Relaxed surfaces of AgWO3 (Pm-3m)

Miller indices refer to the conventional cell with roughly a = 3.9 Å. A slab's termination, or an adsorbate's site, needn't be the most stable one. Unless it was free, the lattice is the bulk crystal's, which may come from another functional.

A (310) slab (18 Ag, 54 O and 18 W atoms, net moment 1.6 μB), relaxed in r2SCAN with the first 34 atoms held:
90
Lattice="7.7919 0 0 0 12.32 0 0 0 25.828" pbc="T T F"
O 1.948 1.848 11.066
O 5.844 1.848 11.066
O 1.948 8.008 11.066
O 5.844 8.008 11.066
O 0 0 11.682
W 1.948 0 11.682
O 3.896 0 11.682
W 5.844 0 11.682
Ag 0 6.16 11.682
Ag 3.896 6.16 11.682
O 1.948 4.312 12.298
O 5.844 4.312 12.298
O 1.948 10.472 12.298
O 5.844 10.472 12.298
Ag 0 2.464 12.914
Ag 3.896 2.464 12.914
O 0 8.624 12.914
W 1.948 8.624 12.914
O 3.896 8.624 12.914
W 5.844 8.624 12.914
O 1.948 0.616 13.53
O 5.844 0.616 13.53
O 1.948 6.776 13.53
O 5.844 6.776 13.53
O 0 4.928 14.146
W 1.948 4.928 14.146
O 3.896 4.928 14.146
W 5.844 4.928 14.146
Ag 0 11.088 14.146
Ag 3.896 11.088 14.146
O 1.948 3.08 14.762
O 5.844 3.08 14.762
O 1.948 9.24 14.762
O 5.844 9.24 14.762
O 1.948 11.692 6.715
Ag 4.52 6.267 6.76
Ag 7.168 6.267 6.76
O 1.948 6.384 7.446
Ag 3.902 3.787 7.609
Ag 7.786 3.787 7.609
O 5.844 8.649 7.825
O 3.988 10.679 8.237
O 7.7 10.679 8.237
W 1.948 10.818 8.178
O 1.948 8.968 8.265
W 5.844 10.431 8.482
O 5.844 3.165 8.634
O 1.948 3.265 8.623
W 1.948 7.157 9.043
O 3.9 7.306 9.194
O 7.788 7.306 9.194
W 5.844 7.37 9.299
O 1.948 11.733 9.793
O 5.844 5.575 9.889
O 5.844 11.7 9.852
O 1.948 5.552 10.008
W 1.948 3.629 10.409
W 5.844 3.625 10.379
O 3.899 3.666 10.489
O 7.789 3.666 10.489
Ag 0.058 9.691 10.481
Ag 3.838 9.691 10.481
O 0.003 1.262 15.339
O 3.893 1.262 15.339
Ag 3.954 7.557 15.347
Ag 7.734 7.557 15.347
W 1.948 1.303 15.449
W 5.844 1.299 15.419
O 5.844 11.696 15.82
O 1.948 11.673 15.939
O 1.948 5.548 15.976
O 5.844 5.515 16.035
W 1.948 9.878 16.529
O 0.004 9.942 16.634
O 3.892 9.942 16.634
W 5.844 10.091 16.785
O 5.844 1.663 17.205
O 1.948 1.763 17.194
W 1.948 6.817 17.346
W 5.844 6.43 17.65
O 0.092 6.569 17.591
O 3.804 6.569 17.591
O 5.844 8.28 17.563
O 1.948 8.599 18.003
Ag 0.006 1.141 18.219
Ag 3.89 1.141 18.219
O 5.844 10.864 18.382
O 5.844 5.556 19.113
Ag 0.624 10.981 19.068
Ag 3.272 10.981 19.068

A (310) slab (9 Ag, 27 O and 9 W atoms, net moment 1 μB), relaxed in r2SCAN with the first 20 atoms held:
45
Lattice="3.8959 0 0 0 12.32 0 0 0 25.212" pbc="T T F"
O 0 3.696 10.45
W 1.948 3.696 10.45
Ag 0 9.856 10.45
O 1.948 1.848 11.066
O 1.948 8.008 11.066
O 0 0 11.682
W 1.948 0 11.682
Ag 0 6.16 11.682
O 1.948 4.312 12.298
O 1.948 10.472 12.298
Ag 0 2.464 12.914
O 0 8.624 12.914
W 1.948 8.624 12.914
O 1.948 0.616 13.53
O 1.948 6.776 13.53
O 0 4.928 14.146
W 1.948 4.928 14.146
Ag 0 11.088 14.146
O 1.948 3.08 14.762
O 1.948 9.24 14.762
O 1.948 11.905 6.798
O 1.948 6.295 7.587
Ag 0 4.839 7.745
Ag 0 1.987 8.155
O 1.948 9.006 8.249
W 1.948 10.898 8.19
O 0 10.806 8.318
O 1.948 3.179 8.615
W 1.948 7.254 9.08
O 0 7.354 9.222
O 1.948 11.825 9.793
O 1.948 5.566 10.039
Ag 0 7.434 15.214
O 0 1.214 15.366
W 1.948 1.288 15.494
O 1.948 5.638 16.038
O 1.948 11.659 16.059
W 1.948 9.834 16.526
O 0 9.85 16.573
O 1.948 1.816 17.198
W 1.948 6.912 17.404
O 0 6.882 17.539
Ag 0 2.706 18.132
O 1.948 8.71 18.069
Ag 0 5.116 19.194

A (210) slab (6 Ag, 18 O and 6 W atoms, net moment 0.8 μB), relaxed in r2SCAN with the first 15 atoms held:
30
Lattice="3.8959 0 0 0 8.7116 0 0 0 26.065" pbc="T T F"
O 1.948 2.613 10.855
Ag 0 6.969 10.855
O 0 0.871 11.726
W 1.948 0.871 11.726
O 1.948 5.227 11.726
Ag 0 3.485 12.597
O 1.948 7.84 12.597
O 1.948 1.742 13.468
O 0 6.098 13.468
W 1.948 6.098 13.468
Ag 0 0 14.339
O 1.948 4.356 14.339
O 0 2.613 15.21
W 1.948 2.613 15.21
O 1.948 6.969 15.21
Ag 0 1.072 6.621
O 1.948 8.295 6.838
Ag 0 3.345 7.843
W 1.948 7.586 8.449
O 0 7.532 8.532
O 1.948 5.735 8.729
O 0 4.346 10.034
O 1.948 8.668 9.953
W 1.948 4.305 10.068
O 1.948 1.006 16.29
O 0 7.967 16.673
O 1.948 3.623 16.763
W 1.948 7.903 16.786
Ag 0 4.636 17.274
O 1.948 7.051 18.286

A (211) slab (14 Ag, 42 O and 14 W atoms), relaxed in r2SCAN with the first 26 atoms held:
70
Lattice="6.748 0 0 0 11.0194 0 0 0 25.8736" pbc="T T F"
W 1.125 0 11.346
Ag 4.499 0 11.346
O 4.499 2.755 11.346
W 1.125 5.51 11.346
Ag 4.499 5.51 11.346
O 4.499 8.265 11.346
O 0 1.377 12.142
O 0 4.132 12.142
O 0 6.887 12.142
O 0 9.642 12.142
O 2.249 0 12.937
Ag 2.249 2.755 12.937
W 5.623 2.755 12.937
O 2.249 5.51 12.937
Ag 2.249 8.265 12.937
W 5.623 8.265 12.937
O 4.499 1.377 13.732
O 4.499 4.132 13.732
O 4.499 6.887 13.732
O 4.499 9.642 13.732
Ag 0 0 14.527
W 3.374 0 14.527
O 0 2.755 14.527
Ag 0 5.51 14.527
W 3.374 5.51 14.527
O 0 8.265 14.527
O 5.706 0.979 6.909
Ag 5.643 3.187 6.913
Ag 0.539 7.252 7.329
O 6.574 9.496 7.383
Ag 1.191 4.602 7.467
Ag 2.241 0.024 8.058
O 2.276 2.775 8.211
O 2.246 8.495 8.21
W 5.738 10.796 8.22
W 5.468 5.53 8.519
O 4.391 6.949 8.613
O 4.382 9.734 8.92
O 4.488 4.06 8.975
O 4.392 1.288 9.126
O 0.146 0.094 9.611
W 3.285 2.653 9.712
W 3.198 8.305 9.691
O 6.736 5.496 9.794
O 2.257 6.888 10.495
O 2.202 1.381 10.609
O 2.248 4.15 10.596
O 2.245 9.626 10.623
O 2.155 6.838 15.242
O 2.149 9.692 15.245
O 2.245 1.383 15.281
O 2.243 4.13 15.286
O 4.53 0.02 16.129
W 1.281 2.754 16.138
O 4.531 5.487 16.122
W 1.259 8.269 16.192
Ag 4.955 8.262 16.537
O 6.738 1.369 16.932
O 6.729 4.128 16.938
Ag 4.529 2.744 17.001
O 2.785 8.258 17.279
W 5.95 5.75 17.381
W 5.951 10.77 17.38
O 2.368 2.752 17.558
O 0.713 6.777 17.611
O 0.722 9.749 17.617
Ag 2.842 6.237 18.423
Ag 2.846 10.284 18.427
O 5.019 5.798 18.862
O 5.023 10.712 18.863

A (221) slab (16 Ag, 48 O and 16 W atoms, net moment 1.7 μB), relaxed in r2SCAN with the first 34 atoms held:
80
Lattice="5.5097 0 0 0 16.529 0 0 0 25.1292" pbc="T T F"
Ag 0 1.837 10.617
O 2.755 1.837 10.617
O 0 10.101 10.617
Ag 2.755 10.101 10.617
W 2.755 3.673 11.266
O 1.377 7.805 11.266
O 4.132 7.805 11.266
W 0 11.938 11.266
O 1.377 16.07 11.266
O 4.132 16.07 11.266
Ag 0 5.51 11.915
O 2.755 5.51 11.915
O 0 13.774 11.915
Ag 2.755 13.774 11.915
O 1.377 3.214 12.565
O 4.132 3.214 12.565
W 2.755 7.346 12.565
O 1.377 11.478 12.565
O 4.132 11.478 12.565
W 0 15.611 12.565
O 0 0.918 13.214
Ag 2.755 0.918 13.214
Ag 0 9.183 13.214
O 2.755 9.183 13.214
W 0 2.755 13.863
O 1.377 6.887 13.863
O 4.132 6.887 13.863
W 2.755 11.019 13.863
O 1.377 15.152 13.863
O 4.132 15.152 13.863
O 0 4.591 14.513
Ag 2.755 4.591 14.513
Ag 0 12.856 14.513
O 2.755 12.856 14.513
O 4.509 5.073 7.226
Ag 2.299 4.766 7.373
O 3.607 12.014 7.53
O 1.293 13.385 7.582
O 0.263 2.859 7.786
Ag 5.399 10.74 7.815
W 0.055 1.123 8.003
Ag 2.536 7.28 7.96
Ag 5.142 14.494 8.318
O 1.418 0.101 8.531
O 3.965 0.512 8.477
O 1.152 8.955 8.608
W 5.457 4.798 8.662
W 2.629 12.946 8.676
O 4.032 8.697 8.819
O 3.062 14.679 9.243
O 0.064 6.472 9.306
W 5.455 8.38 9.856
O 4.265 4.05 9.968
O 1.434 4.102 10.022
O 1.513 12.212 9.976
O 4.18 12.398 10.033
W 2.774 0.011 10.067
O 4.189 2.326 15.107
W 0.019 6.417 15.062
O 1.425 10.559 15.096
O 1.51 2.378 15.161
O 4.268 10.745 15.153
W 2.7 14.577 15.273
O 2.819 16.485 15.823
O 0.307 8.278 15.886
O 1.277 14.26 16.31
W 2.702 1.63 16.467
W 5.384 10.011 16.453
O 3.907 14.002 16.522
O 4.173 6.327 16.599
O 1.21 5.916 16.653
Ag 2.387 8.463 16.811
W 2.81 5.305 17.126
Ag 5.291 15.677 17.169
O 3.018 3.569 17.343
Ag 2.644 12.217 17.314
O 4.048 9.572 17.547
O 0.852 10.943 17.599
Ag 5.054 1.662 17.756
O 1.754 1.355 17.903
